Relaxed point defects in TaSb3O8 (Pc)

Each is one defect in a periodic cell, named by the atoms that it adds and removes. Nearby atoms may have rearranged, and its site needn't be the most stable one. Unless it was free, the lattice is the bulk crystal's, which may come from another functional.

Ta in place of one O atom (O63Sb24Ta9, charge +4, atomic moments summing to 0.8 μB), loosely relaxed in r2SCAN:
96
Lattice="0 -11.0128 0 9.7919 -5.5064 -0.0052 0.0329 0 11.866" pbc="T T T"
Ta 4.937 -4.802 -0.003
Sb 7.479 -13.183 0.088
Sb 7.408 -7.55 0.055
O 3.516 -9.176 0.585
O 8.406 -14.787 0.722
O 8.913 -12.021 0.739
O 3.675 -11.727 0.72
O 8.313 -9.209 0.669
O 3.944 -6.384 0.722
O 3.486 -3.594 0.68
O 8.859 -6.47 0.778
O 1.032 -10.593 1.683
O 5.609 -10.43 1.838
O 6.502 -7.681 1.896
O 0.885 -5.051 1.873
O 5.721 -4.922 1.908
O 1.644 -2.164 1.916
O 6.697 -13.228 1.983
Sb 2.986 -10.34 2.055
Sb 5.041 -6.652 2.903
Sb 0.184 -1.148 2.885
Sb 7.001 -9.484 2.972
Sb 7.196 -4.096 3.025
Sb 2.221 -3.963 3.026
Sb 5.208 -12.438 3.076
Sb 0.141 -6.573 3.086
O 1.447 -8.204 3.157
O 5.585 -8.606 4.115
O 6.497 -5.859 4.136
O 0.718 -3.073 4.094
O 5.728 -14.166 4.154
O 6.432 -11.357 4.194
O 1.609 -5.749 4.203
O 1.614 -11.166 4.251
Ta 2.075 -9.211 4.643
O 8.162 -13.2 5.301
O 8.745 -10.486 5.319
O 3.754 -10.307 5.267
O 3.269 -7.811 5.334
O 3.515 -2.162 5.332
O 8.223 -7.745 5.375
O 8.672 -4.981 5.371
O 3.856 -4.929 5.372
Sb 9.688 -8.901 5.902
Ta 7.28 -6.173 5.925
Sb 9.569 -14.357 5.985
Ta 7.288 -11.641 5.983
Sb 4.93 -8.881 5.972
Sb 4.915 -3.438 5.994
Ta 2.43 -11.817 6.07
Ta 2.332 -5.991 6.056
O 0.899 -1.775 6.527
O 1.631 -9.987 6.583
O 6.303 -10.042 6.637
O 0.915 -7.186 6.582
O 5.71 -7.226 6.582
O 1.407 -4.43 6.614
O 5.815 -12.815 6.665
O 6.331 -4.555 6.688
O 8.942 -14.327 7.84
O 3.31 -11.616 7.81
O 8.096 -11.554 7.836
O 4.097 -8.784 7.828
O 8.976 -8.811 7.811
O 8.067 -6.083 7.837
O 4.063 -3.308 7.846
O 3.213 -6.031 7.856
Sb 4.762 -12.603 8.854
Sb 2.718 -9.756 8.945
Sb 7.55 -9.728 8.897
Sb 4.695 -6.964 8.875
Sb 9.552 -6.978 8.921
Sb 7.496 -4.314 8.892
Sb 9.553 -12.461 8.968
Sb 2.653 -4.239 9.045
O 4.213 -10.63 10.025
O 8.972 -5.172 10.036
O 8.194 -13.423 10.096
O 8.934 -10.651 10.086
O 3.288 -7.881 10.051
O 8.192 -7.891 10.082
O 4.14 -5.098 10.093
O 3.293 -2.394 10.067
O 1.434 -5.968 11.041
O 1.409 -11.66 11.122
O 1.075 -8.854 11.241
O 6.019 -8.763 11.241
O 6.399 -6.039 11.305
O 1.04 -3.339 11.337
O 6.023 -14.302 11.378
O 6.435 -11.646 11.36
Ta 5.16 -10.332 11.693
Ta 0.061 -10.357 11.76
Ta 9.784 -10.351 11.84
Sb 2.46 -7.46 11.814
Sb 2.449 -2.112 11.854

Ta in place of one O atom (O63Sb24Ta9, charge +6, atomic moments summing to 0.8 μB), loosely relaxed in r2SCAN:
96
Lattice="0 -11.0128 0 9.7919 -5.5064 -0.0052 0.0329 0 11.866" pbc="T T T"
Sb 7.372 -7.537 0.042
Ta 4.888 -4.779 0.012
Sb 7.425 -13.161 0.094
Ta 9.738 -10.347 0.052
O 8.327 -9.174 0.64
O 3.469 -9.055 0.647
O 8.338 -14.774 0.718
O 3.589 -11.633 0.745
O 3.698 -6.342 0.748
O 3.5 -3.517 0.692
O 8.793 -11.957 0.771
O 8.8 -6.423 0.766
O 0.979 -10.589 1.736
O 5.626 -10.436 1.826
O 6.522 -7.704 1.892
O 0.864 -5.026 1.887
O 5.641 -4.971 1.901
O 1.6 -2.154 1.908
O 6.616 -13.259 1.955
Sb 2.9 -10.259 2.135
Sb 7.056 -9.521 2.93
Sb 5.052 -6.742 2.938
Sb 7.148 -4.112 2.96
Sb 2.254 -3.917 2.966
Sb 0.193 -1.137 2.978
Sb 5.189 -12.414 3.086
Sb 0.147 -6.517 3.217
O 1.43 -8.231 3.252
O 5.675 -8.635 4.12
O 0.781 -3.05 4.13
O 5.74 -14.153 4.15
O 6.475 -11.377 4.189
O 6.451 -5.897 4.16
O 1.704 -5.691 4.16
O 1.624 -11.137 4.272
Ta 2.075 -9.015 4.86
O 8.811 -10.523 5.239
O 8.699 -5.059 5.202
O 8.268 -13.217 5.292
O 3.688 -10.215 5.305
O 3.486 -7.701 5.283
O 3.558 -2.163 5.335
O 8.255 -7.765 5.393
O 3.922 -4.899 5.362
Sb 9.718 -8.94 5.908
Ta 7.28 -6.22 5.914
Ta 2.419 -11.848 5.992
Ta 7.336 -11.648 5.979
Sb 5.005 -8.896 5.961
O 1.175 -7.552 6.036
Ta 2.479 -5.952 5.989
Sb 4.991 -3.403 5.999
Sb 9.421 -14.541 6.087
O 1.46 -10.032 6.599
O 6.381 -10.042 6.619
O 5.776 -7.25 6.637
O 1.353 -4.59 6.639
O 0.964 -1.855 6.557
O 5.884 -12.798 6.653
O 6.417 -4.53 6.655
O 3.315 -11.57 7.75
O 8.147 -11.528 7.815
O 4.115 -8.803 7.786
O 8.994 -8.806 7.812
O 3.217 -6.068 7.815
O 8.124 -6.028 7.804
O 4.099 -3.3 7.837
O 8.895 -14.317 7.899
Sb 4.723 -6.968 8.82
Sb 4.747 -12.556 8.877
Sb 2.719 -9.812 8.873
Sb 7.563 -9.703 8.904
Sb 9.568 -6.962 8.927
Sb 7.472 -4.333 8.951
Sb 2.661 -4.195 9.04
Sb 9.543 -12.381 9.065
O 4.17 -10.641 10.029
O 3.307 -7.917 9.952
O 8.198 -13.393 10.127
O 8.955 -10.648 10.094
O 8.166 -7.86 10.064
O 4.08 -5.12 10.11
O 8.978 -5.135 10.061
O 3.27 -2.361 10.054
O 1.349 -11.646 11.123
O 1.34 -6.116 11.101
O 5.999 -14.336 11.339
O 6.339 -11.672 11.32
O 6 -8.79 11.255
O 6.286 -6.078 11.316
O 1.092 -3.4 11.323
O 1.092 -8.783 11.499
Ta 5.113 -10.343 11.726
Sb 2.541 -7.498 11.658
Ta 9.805 -15.863 11.819
Sb 2.413 -2.071 11.861

Ta in place of one O atom (O63Sb24Ta9, charge -2, atomic moments summing to 0.7 μB), loosely relaxed in r2SCAN:
96
Lattice="0 -11.0128 0 9.7919 -5.5064 -0.0052 0.0329 0 11.866" pbc="T T T"
Ta 0.157 -10.166 0.02
Sb 7.407 -13.213 0.134
Sb 2.438 -2.094 0.058
O 3.409 -9.149 0.576
O 3.394 -3.711 0.605
O 3.852 -11.94 0.696
O 8.221 -9.382 0.653
O 3.923 -6.424 0.68
O 8.988 -11.952 0.767
O 9.533 -5.941 1.528
O 9.601 -14.627 1.692
O 5.754 -4.914 1.679
O 1.836 -7.509 1.809
O 5.48 -10.427 1.939
O 6.375 -7.807 1.94
O 0.842 -4.918 1.889
O 6.297 -13.157 2.009
O 1.728 -2.303 1.974
Sb 2.791 -9.212 2.604
Sb 9.627 -7.723 2.729
Sb 0.18 -6.802 2.742
Sb 7.016 -9.541 2.899
Sb 2.387 -4.197 2.944
Sb 4.905 -12.172 3.031
Sb 4.957 -6.932 3.016
Sb 6.86 -3.955 3.015
Ta 0.217 -10.393 3.211
O 0.885 -8.731 4.038
O 1.725 -5.954 4.088
O 6.4 -5.873 4.074
O 5.452 -3.145 4.129
O 6.393 -11.381 4.174
O 5.694 -8.618 4.177
O 0.968 -3.288 4.159
O 1.573 -11.391 4.285
O 8.78 -5.23 4.622
O 8.262 -13.195 5.25
O 3.93 -10.479 5.343
O 8.766 -10.47 5.256
O 8.432 -7.753 5.252
O 3.523 -7.713 5.45
O 3.861 -4.943 5.438
O 3.457 -2.234 5.489
Ta 7.348 -6.204 5.802
Ta 2.476 -11.67 5.91
Ta 7.355 -11.713 5.871
Ta 2.432 -6.212 5.88
Sb 0.029 -3.478 5.91
Sb 4.94 -8.956 6.005
Sb 4.921 -3.428 6.018
Sb 9.796 -14.462 6.109
O 6.481 -4.534 6.443
O 5.989 -7.331 6.504
O 0.976 -7.287 6.62
O 1.431 -4.6 6.631
O 5.898 -12.851 6.658
O 6.397 -10.045 6.655
O 0.949 -1.867 6.686
O 1.698 -10.134 6.872
O 8.311 -5.982 7.577
O 8.215 -11.564 7.743
O 8.964 -8.884 7.735
O 4.165 -8.855 7.846
O 3.155 -6.053 7.832
O 3.367 -11.658 7.857
O 4.133 -3.399 7.895
O 9.174 -14.296 8.146
Sb 9.548 -7.116 8.625
Sb 2.715 -9.904 8.766
Sb 7.464 -9.806 8.841
Sb 2.554 -4.315 8.817
Sb 9.634 -12.411 8.904
Sb 4.712 -12.616 8.999
Sb 4.693 -6.837 8.967
Sb 7.562 -15.019 9.102
O 7.965 -7.906 9.715
O 8.071 -13.196 9.981
O 8.975 -10.553 10.036
O 3.352 -7.836 10.03
O 3.957 -5.131 10.012
O 4.226 -10.714 10.054
O 3.151 -2.332 10.064
O 8.733 -4.931 10.484
O 6.078 -6.117 10.92
O 5.874 -3.339 11.049
O 1.069 -8.651 11.2
O 1.489 -5.94 11.186
O 5.964 -8.845 11.282
O 1.474 -11.455 11.398
O 0.908 -3.146 11.402
O 6.423 -11.611 11.472
Sb 7.385 -7.5 11.71
Ta 4.999 -10.392 11.787
Ta 9.754 -10.299 11.816
Sb 2.542 -7.449 11.756
Ta 4.92 -4.812 11.783

Sb in place of one Ta atom (O64Sb25Ta7, charge -2), loosely relaxed in r2SCAN:
96
Lattice="0 -11.0128 0 9.7919 -5.5064 -0.0052 0.0329 0 11.866" pbc="T T T"
Sb 7.353 -13.109 0.035
Ta 4.933 -10.355 0
Sb 2.45 -7.631 0.026
Ta 4.844 -4.854 0.018
Ta 0.02 -4.83 0.006
Sb 7.38 -7.578 0.06
O 3.38 -9.259 0.634
O 8.323 -14.711 0.729
O 8.786 -11.97 0.683
O 8.373 -9.167 0.706
O 3.937 -6.554 0.686
O 8.846 -6.434 0.715
O 3.404 -3.867 0.763
O 4.168 -11.846 0.965
O 0.837 -10.5 1.849
O 6.565 -13.192 1.925
O 5.852 -10.354 1.927
O 1.624 -7.731 1.904
O 0.797 -4.977 1.912
O 5.705 -4.978 1.923
O 6.613 -7.657 1.963
O 1.505 -2.27 2.011
Sb 5.122 -12.087 2.875
Sb 2.219 -9.527 2.978
Sb 0.21 -6.737 2.974
Sb 5.122 -6.731 2.976
Sb 2.208 -3.953 2.97
Sb 7.106 -3.994 3.003
Sb 0.165 -1.242 3.038
Sb 7.22 -9.445 3.058
O 5.676 -14.159 4.106
O 1.657 -11.373 4.124
O 6.664 -11.333 4.126
O 0.771 -8.666 4.112
O 1.644 -5.933 4.149
O 5.724 -8.624 4.16
O 6.55 -5.895 4.166
O 0.746 -3.136 4.183
O 3.888 -10.428 5.346
O 3.886 -4.957 5.319
O 8.386 -13.208 5.389
O 8.803 -10.439 5.425
O 3.495 -7.71 5.393
O 8.777 -4.941 5.382
O 3.467 -2.192 5.376
O 8.375 -7.703 5.457
Ta 2.468 -11.671 5.926
Ta 7.364 -11.668 5.913
Ta 2.467 -6.175 5.926
Sb 4.918 -3.419 5.903
Sb 0.03 -8.919 5.972
Sb 4.93 -8.921 5.98
Ta 7.352 -6.167 5.952
Sb 0.045 -3.406 6.025
O 5.879 -12.822 6.562
O 1.448 -10.079 6.62
O 6.35 -10.085 6.641
O 1.004 -7.331 6.603
O 5.883 -7.318 6.638
O 1.49 -4.573 6.629
O 6.349 -4.553 6.601
O 1.021 -1.799 6.595
O 8.978 -14.32 7.839
O 3.294 -11.56 7.801
O 8.144 -11.579 7.848
O 3.302 -6.099 7.806
O 4.132 -3.358 7.764
O 4.13 -8.846 7.867
O 9.044 -8.826 7.883
O 8.087 -6.027 7.861
Sb 4.711 -12.586 8.814
Sb 7.603 -9.789 8.914
Sb 4.698 -7.038 8.907
Sb 2.682 -4.277 8.918
Sb 7.485 -4.237 8.873
Sb 9.567 -12.527 8.953
Sb 2.677 -9.814 8.975
Sb 9.571 -6.888 9.02
O 3.265 -2.472 9.862
O 8.122 -13.415 10.059
O 4.104 -10.696 10.119
O 8.994 -10.69 10.084
O 3.254 -7.918 10.052
O 8.178 -7.872 10.091
O 4.129 -5.147 10.067
O 8.867 -5.095 10.066
O 1.288 -11.435 10.965
O 0.974 -8.732 11.227
O 0.99 -3.364 11.177
O 6.388 -11.571 11.259
O 1.489 -6.069 11.317
O 6.371 -6.075 11.332
O 5.925 -14.324 11.375
O 5.991 -8.803 11.368
Sb 2.462 -2.025 11.833
Sb 9.789 -15.821 11.85

Sb in place of one Ta atom (O64Sb25Ta7, charge -4), loosely relaxed in r2SCAN:
96
Lattice="0 -11.0128 0 9.7919 -5.5064 -0.0052 0.0329 0 11.866" pbc="T T T"
Ta 4.948 -10.306 0.047
Sb 2.553 -7.568 0.019
Ta 0.003 -4.841 0.013
Sb 7.271 -13.043 0.054
Sb 7.402 -7.563 0.066
O 8.785 -11.985 0.702
O 8.37 -9.201 0.71
O 3.524 -9.132 0.735
O 8.869 -6.492 0.75
O 3.394 -3.747 0.659
O 3.901 -6.41 0.752
O 7.924 -14.633 0.95
O 4.214 -11.813 0.978
O 1.565 -7.803 1.812
O 1.047 -10.644 1.916
O 0.81 -5.022 1.895
O 5.646 -4.892 1.918
O 6.433 -13.023 1.964
O 5.855 -10.301 1.953
O 6.595 -7.633 1.962
O 1.527 -2.333 2.042
Sb 7.087 -14.823 2.875
Sb 5.018 -11.991 2.949
Sb 0.211 -6.791 2.918
Sb 5.109 -6.655 2.948
Sb 2.191 -3.992 3.006
Sb 0.229 -1.19 3.007
Sb 2.274 -9.587 3.066
Sb 7.203 -9.4 3.091
O 5.554 -14.062 4.045
O 0.755 -8.691 4.088
O 1.655 -5.995 4.118
O 6.53 -5.907 4.134
O 1.714 -11.378 4.175
O 6.625 -11.304 4.16
O 5.694 -8.628 4.173
O 0.741 -3.237 4.194
O 3.864 -4.961 5.288
O 8.787 -4.95 5.344
O 8.347 -13.224 5.387
O 8.819 -10.504 5.431
O 3.901 -10.441 5.407
O 3.472 -7.736 5.424
O 8.345 -7.747 5.436
O 3.412 -2.2 5.376
Sb 9.798 -14.422 5.945
Ta 7.343 -11.672 5.924
Ta 2.456 -6.189 5.909
Ta 7.365 -6.169 5.867
Sb 4.878 -3.393 5.852
Ta 2.448 -11.666 6.035
Sb 4.934 -8.924 5.998
Sb 0.029 -3.443 6.026
O 6.33 -4.511 6.511
O 0.994 -1.826 6.537
O 5.842 -12.809 6.571
O 1.403 -10.079 6.595
O 6.393 -10.056 6.644
O 0.979 -7.326 6.57
O 5.862 -7.279 6.592
O 1.5 -4.594 6.629
O 8.953 -14.322 7.819
O 3.259 -11.633 7.823
O 9.049 -8.943 7.841
O 3.33 -6.102 7.786
O 7.96 -5.983 7.775
O 4.129 -3.375 7.766
O 8.066 -11.622 7.888
O 4.277 -8.793 7.905
Sb 7.383 -4.251 8.712
Sb 4.658 -12.596 8.807
Sb 4.863 -6.985 8.762
Sb 7.613 -9.756 8.9
Sb 2.685 -4.307 8.912
Sb 9.519 -12.52 8.972
Sb 9.617 -6.742 9.09
Sb 2.642 -9.545 9.202
O 3.231 -2.496 9.884
O 8.68 -5.13 9.955
O 8.997 -10.683 10.087
O 8.244 -7.851 10.111
O 3.526 -7.809 10.059
O 4.148 -5.114 10.056
O 8.188 -13.429 10.157
O 4 -10.626 10.229
O 1.067 -11.569 10.63
O 1.505 -8.832 10.863
O 6.415 -11.486 11.222
O 1.023 -3.388 11.235
O 5.829 -14.207 11.288
O 6.036 -8.779 11.348
O 1.459 -6.108 11.284
O 6.356 -6.043 11.381
Sb 9.751 -15.759 11.791
Ta 4.892 -4.77 11.841
Sb 2.43 -2.01 11.821

Sb in place of one Ta atom (O64Sb25Ta7, charge -1, atomic moments summing to 0.8 μB), loosely relaxed in r2SCAN:
96
Lattice="0 -11.0128 0 9.7919 -5.5064 -0.0052 0.0329 0 11.866" pbc="T T T"
Sb 7.372 -13.12 0.039
Sb 0.008 -10.345 0.012
Sb 2.45 -7.621 0.023
Sb 7.372 -7.601 0.038
Ta 4.885 -4.855 0.002
Sb 2.467 -2.083 0.029
O 8.349 -14.702 0.74
O 8.782 -11.949 0.705
O 3.414 -9.223 0.666
O 8.355 -9.194 0.688
O 3.884 -6.472 0.697
O 8.83 -6.454 0.721
O 3.444 -3.711 0.692
O 3.923 -11.941 0.76
O 6.543 -13.218 1.918
O 0.84 -10.481 1.903
O 5.719 -10.453 1.909
O 1.615 -7.728 1.901
O 6.556 -7.703 1.937
O 0.812 -4.969 1.9
O 5.698 -4.977 1.907
O 1.619 -2.22 1.932
Sb 5.105 -12.214 2.952
Sb 2.235 -9.501 3.006
Sb 7.133 -9.502 3.002
Sb 0.202 -6.73 2.967
Sb 5.105 -6.737 2.981
Sb 2.223 -3.997 2.991
Sb 7.115 -4.01 2.995
Sb 0.204 -1.221 2.992
O 5.678 -14.143 4.119
O 1.667 -11.378 4.137
O 6.558 -11.382 4.141
O 0.784 -8.637 4.127
O 5.695 -8.632 4.14
O 1.651 -5.895 4.14
O 0.784 -3.132 4.134
O 6.54 -5.889 4.152
O 3.87 -4.922 5.347
O 8.766 -15.932 5.359
O 8.386 -13.193 5.391
O 3.876 -10.422 5.359
O 8.768 -10.426 5.357
O 3.494 -7.685 5.402
O 8.381 -7.685 5.399
O 3.484 -2.178 5.389
Ta 2.461 -11.665 5.939
Ta 7.356 -11.67 5.925
Ta 2.456 -6.161 5.932
Ta 7.354 -6.16 5.937
Sb 4.921 -3.406 5.95
Sb 0.028 -8.912 5.971
Sb 4.927 -8.913 5.976
Sb 0.027 -3.405 5.976
O 5.891 -12.821 6.592
O 1.44 -10.076 6.631
O 6.35 -10.076 6.644
O 1.002 -7.319 6.605
O 5.896 -7.315 6.622
O 1.45 -4.57 6.631
O 6.343 -4.562 6.622
O 1.002 -1.807 6.595
O 8.996 -14.31 7.841
O 3.267 -11.563 7.828
O 8.161 -11.565 7.831
O 8.998 -8.814 7.844
O 3.275 -6.052 7.826
O 8.151 -6.049 7.833
O 4.115 -3.308 7.831
O 4.113 -8.816 7.854
Sb 4.701 -12.52 8.89
Sb 9.59 -12.516 8.932
Sb 7.574 -9.793 8.907
Sb 4.695 -7.014 8.903
Sb 9.579 -6.986 8.943
Sb 2.686 -4.263 8.932
Sb 7.563 -4.267 8.917
Sb 2.671 -9.78 8.954
O 8.997 -5.14 10.049
O 3.293 -2.407 10.031
O 8.158 -13.407 10.063
O 9.007 -10.655 10.072
O 4.125 -10.648 10.079
O 3.273 -7.897 10.053
O 8.156 -7.893 10.06
O 4.125 -5.134 10.073
O 1.472 -11.549 11.208
O 1.044 -8.787 11.2
O 6.345 -11.608 11.295
O 5.971 -8.837 11.342
O 1.458 -6.081 11.289
O 6.353 -6.088 11.298
O 1.058 -3.339 11.274
O 5.975 -3.343 11.341
Ta 4.933 -10.36 11.862
Ta 0.043 -4.84 11.864

Sb in place of one O atom (O63Sb25Ta8, charge +1), loosely relaxed in r2SCAN:
96
Lattice="0 -11.0128 0 9.7919 -5.5064 -0.0052 0.0329 0 11.866" pbc="T T T"
Ta 9.722 -15.878 0.036
Ta 9.753 -10.37 0.049
Sb 2.351 -7.694 0.005
Sb 7.329 -7.575 0.047
Sb 7.296 -13.085 0.051
Ta 4.767 -5.059 0.143
Sb 2.445 -2.092 0.059
O 3.972 -11.986 0.603
O 3.562 -3.65 0.641
O 3.341 -9.226 0.705
O 8.219 -9.238 0.684
O 3.804 -6.537 0.714
O 8.784 -6.497 0.728
O 8.353 -14.753 0.753
O 8.729 -11.948 0.765
O 0.84 -10.508 1.899
O 5.704 -10.475 1.887
O 1.582 -7.73 1.896
O 0.774 -4.958 1.943
O 5.65 -4.955 1.936
O 6.555 -7.683 1.952
O 1.715 -2.209 1.961
O 6.543 -13.209 2.105
Sb 2.256 -9.5 2.937
Sb 7.162 -9.501 2.884
Sb 0.178 -6.755 2.985
Sb 2.225 -4.047 3.047
Sb 0.26 -1.224 2.997
Sb 5.109 -12.225 3.074
Sb 5.121 -6.823 3.133
Sb 7.077 -3.976 3.052
O 1.71 -11.412 4.144
O 0.78 -8.655 4.083
O 5.719 -8.627 4.114
O 1.672 -5.893 4.133
O 6.569 -11.374 4.176
O 6.527 -5.914 4.22
O 0.851 -3.133 4.186
O 5.674 -14.14 4.264
O 3.925 -10.444 5.332
O 3.535 -7.694 5.337
O 8.801 -4.974 5.338
O 8.366 -13.234 5.377
O 8.863 -10.444 5.392
O 8.421 -7.723 5.441
O 3.919 -4.959 5.442
O 3.52 -2.224 5.562
Ta 2.496 -11.667 5.931
Ta 7.459 -11.643 5.892
Sb 0.049 -8.947 5.915
Ta 2.475 -6.206 5.908
Sb 4.945 -8.916 5.957
Ta 7.393 -6.205 5.958
Sb 0.097 -3.39 6.021
Sb 4.955 -3.447 6.1
O 1.001 -7.333 6.522
O 1.488 -10.065 6.607
O 6.377 -10.073 6.576
O 5.917 -7.336 6.622
O 1.033 -1.781 6.649
O 5.915 -12.8 6.745
O 1.514 -4.575 6.67
O 6.451 -4.558 6.711
O 9.066 -14.345 7.788
O 3.329 -11.492 7.808
O 8.172 -11.535 7.829
O 4.08 -8.851 7.834
O 3.17 -6.195 7.845
O 9.121 -8.806 7.896
O 8.231 -6.073 7.852
O 4.175 -3.629 8.012
Sb 5.25 -11.567 8.474
Sb 7.673 -4.305 8.842
Sb 9.595 -12.502 8.896
Sb 2.565 -9.795 8.901
Sb 2.501 -4.482 8.863
Sb 7.658 -9.693 8.985
Sb 4.623 -7.075 8.965
Sb 9.683 -6.983 8.98
Sb 5.097 -2.978 9.876
O 8.205 -13.432 9.977
O 3.151 -7.944 10.04
O 9.049 -10.639 10.09
O 4.057 -10.53 10.068
O 8.209 -7.863 10.109
O 3.905 -5.342 10.149
O 9.03 -5.172 10.075
O 3.16 -2.496 10.105
O 6.399 -11.279 11.089
O 1.429 -11.62 11.306
O 0.979 -8.873 11.262
O 1.386 -6.127 11.339
O 6.384 -5.954 11.32
O 5.819 -8.635 11.361
O 1.025 -3.347 11.467
Ta 4.934 -10.33 11.833

Sb in place of one O atom (O63Sb25Ta8, charge +3), loosely relaxed in r2SCAN:
96
Lattice="0 -11.0128 0 9.7919 -5.5064 -0.0052 0.0329 0 11.866" pbc="T T T"
Sb 7.382 -7.552 0.043
Ta 4.901 -4.836 0.011
Sb 7.427 -13.178 0.076
Sb 2.421 -7.549 0.059
O 3.766 -11.836 0.616
O 8.373 -14.762 0.718
O 3.45 -9.245 0.662
O 8.265 -9.207 0.653
O 3.916 -6.455 0.704
O 8.812 -6.45 0.739
O 3.416 -3.669 0.681
O 8.826 -11.96 0.761
O 0.941 -10.556 1.802
O 5.627 -10.462 1.84
O 6.502 -7.692 1.912
O 1.63 -7.557 1.86
O 0.698 -4.867 1.919
O 5.695 -4.941 1.92
O 1.703 -2.134 1.949
O 6.696 -13.258 1.98
Sb 2.947 -10.559 2.089
Sb 0.135 -6.64 2.724
Sb 5.055 -6.687 2.938
Sb 7.009 -9.508 2.964
Sb 7.211 -4.122 3.004
Sb 2.186 -4.001 3.006
Sb 0.194 -1.197 3.017
Sb 5.205 -12.488 3.086
O 5.582 -8.658 4.139
O 0.767 -3.102 4.143
O 5.777 -14.184 4.175
O 6.45 -11.425 4.199
O 1.59 -5.966 4.189
O 6.51 -5.875 4.153
O 1.552 -11.319 4.293
Sb 2.278 -8.917 4.277
O 8.678 -10.423 5.311
O 3.581 -10.163 5.325
O 8.332 -7.651 5.335
O 8.727 -15.91 5.376
O 8.409 -13.201 5.409
O 3.418 -7.649 5.398
O 3.771 -4.832 5.363
O 3.583 -2.059 5.358
Ta 7.367 -11.725 5.942
Sb 9.68 -8.906 5.929
Ta 7.322 -6.123 5.944
Ta 2.349 -11.762 6.046
Sb 4.955 -8.885 6.028
Ta 2.326 -6.002 6.016
Sb 4.907 -3.404 5.998
Sb 0.043 -8.938 6.084
O 5.868 -7.299 6.629
O 0.975 -1.894 6.612
O 5.907 -12.863 6.685
O 6.262 -10.134 6.671
O 6.286 -4.585 6.67
O 1.307 -4.529 6.651
O 1.006 -7.279 6.754
O 1.368 -10.219 6.92
O 3.354 -11.549 7.799
O 8.15 -11.546 7.826
O 4.051 -8.767 7.845
O 8.903 -8.782 7.802
O 3.249 -5.993 7.841
O 8.127 -6.026 7.833
O 4.051 -3.273 7.837
O 8.961 -14.293 7.882
Sb 4.759 -12.555 8.86
Sb 9.587 -12.508 8.928
Sb 2.68 -9.815 8.929
Sb 7.515 -9.775 8.855
Sb 4.645 -6.976 8.946
Sb 9.537 -6.985 8.938
Sb 7.533 -4.28 8.937
Sb 2.663 -4.234 8.986
O 4.235 -10.634 10.02
O 3.27 -2.389 10.04
O 8.173 -13.418 10.104
O 8.955 -10.621 10.06
O 3.241 -7.866 10.108
O 8.132 -7.869 10.065
O 4.115 -5.092 10.1
O 8.999 -5.148 10.066
O 1.434 -11.629 11.216
O 6.44 -11.62 11.329
O 1.075 -8.836 11.347
O 5.951 -8.736 11.271
O 1.416 -6.027 11.292
O 6.368 -6.033 11.31
O 1.007 -3.301 11.302
O 5.957 -14.304 11.399
Ta 5.133 -10.334 11.71
Ta 0.051 -10.368 11.827
Ta 9.763 -10.311 11.784
Sb 2.461 -2.139 11.839

Sb in place of one O atom (O63Sb25Ta8, charge +5), loosely relaxed in r2SCAN:
96
Lattice="0 -11.0128 0 9.7919 -5.5064 -0.0052 0.0329 0 11.866" pbc="T T T"
Ta 9.711 -10.344 -0.003
Sb 7.365 -13.081 0.115
Sb 2.475 -7.455 0.067
O 8.782 -6.282 0.543
O 3.518 -9.143 0.616
O 8.323 -9.126 0.638
O 3.632 -11.74 0.698
O 3.956 -6.391 0.706
O 3.437 -3.651 0.699
O 8.724 -11.881 0.803
O 8.258 -14.692 0.86
Sb 2.107 -10.393 1.196
O 5.693 -10.48 1.832
O 6.504 -13.191 1.947
O 6.554 -7.662 1.872
O 1.769 -7.627 1.908
O 0.825 -4.955 1.863
O 5.707 -4.904 1.87
O 1.645 -2.204 1.918
Sb 5.08 -6.649 2.832
Sb 0.292 -6.763 2.929
Sb 2.29 -4.05 2.911
Sb 7.129 -14.98 3.024
Sb 7.069 -9.516 2.984
Sb 5.091 -12.284 3.07
Sb 0.289 -1.377 3.241
Sb 2.786 -9.218 3.917
O 5.634 -14.121 4.138
O 5.632 -8.697 4.138
O 1.691 -5.884 4.145
O 6.526 -5.862 4.079
O 0.802 -3.145 4.12
O 1.735 -11.403 4.217
O 6.495 -11.398 4.184
O 0.907 -8.688 4.248
O 8.407 -7.725 5.217
O 8.745 -10.506 5.332
O 3.426 -7.811 5.302
O 8.79 -4.968 5.334
O 8.363 -13.251 5.365
O 3.781 -10.335 5.359
O 3.893 -4.978 5.401
O 3.471 -2.187 5.443
Ta 7.362 -6.213 5.781
Ta 7.35 -11.759 5.935
Sb 9.738 -8.997 5.943
Sb 9.801 -14.444 6.001
Sb 5.017 -8.91 6.042
Ta 2.394 -6.122 5.972
Sb 4.894 -3.433 5.977
Ta 2.37 -11.78 6.062
O 1.008 -7.341 6.619
O 5.899 -7.287 6.575
O 1.419 -4.571 6.607
O 6.404 -4.561 6.596
O 0.908 -1.874 6.59
O 5.87 -12.865 6.651
O 1.422 -10.119 6.695
O 6.359 -10.122 6.697
O 8.081 -6.124 7.72
O 8.907 -14.33 7.807
O 3.297 -11.563 7.828
O 8.909 -8.861 7.784
O 3.222 -6.057 7.846
O 8.104 -11.644 7.871
O 4.104 -8.783 7.857
O 4.111 -3.333 7.873
Sb 7.365 -4.372 8.546
Sb 9.5 -7.093 8.83
Sb 4.721 -12.557 8.895
Sb 7.497 -9.868 8.871
Sb 2.698 -9.786 8.916
Sb 2.637 -4.273 8.928
Sb 9.566 -12.553 8.983
Sb 4.639 -6.977 8.961
O 8.901 -5.169 9.803
O 8.096 -7.896 10.017
O 3.211 -2.344 10.049
O 8.957 -10.709 10.084
O 4.164 -10.621 10.075
O 3.202 -7.868 10.102
O 4.073 -5.102 10.101
O 8.472 -13.636 10.382
O 6.392 -11.609 11.215
O 1.348 -6.118 11.227
O 5.958 -14.246 11.33
O 5.94 -8.742 11.272
O 6.378 -6 11.254
O 0.998 -3.327 11.254
Ta 9.363 -15.695 11.511
O 1.4 -11.476 11.472
O 1.16 -9.035 11.653
Ta 5.125 -10.322 11.767
Ta 4.975 -4.773 11.822
Sb 7.402 -7.541 11.859
Sb 2.421 -2.184 11.85
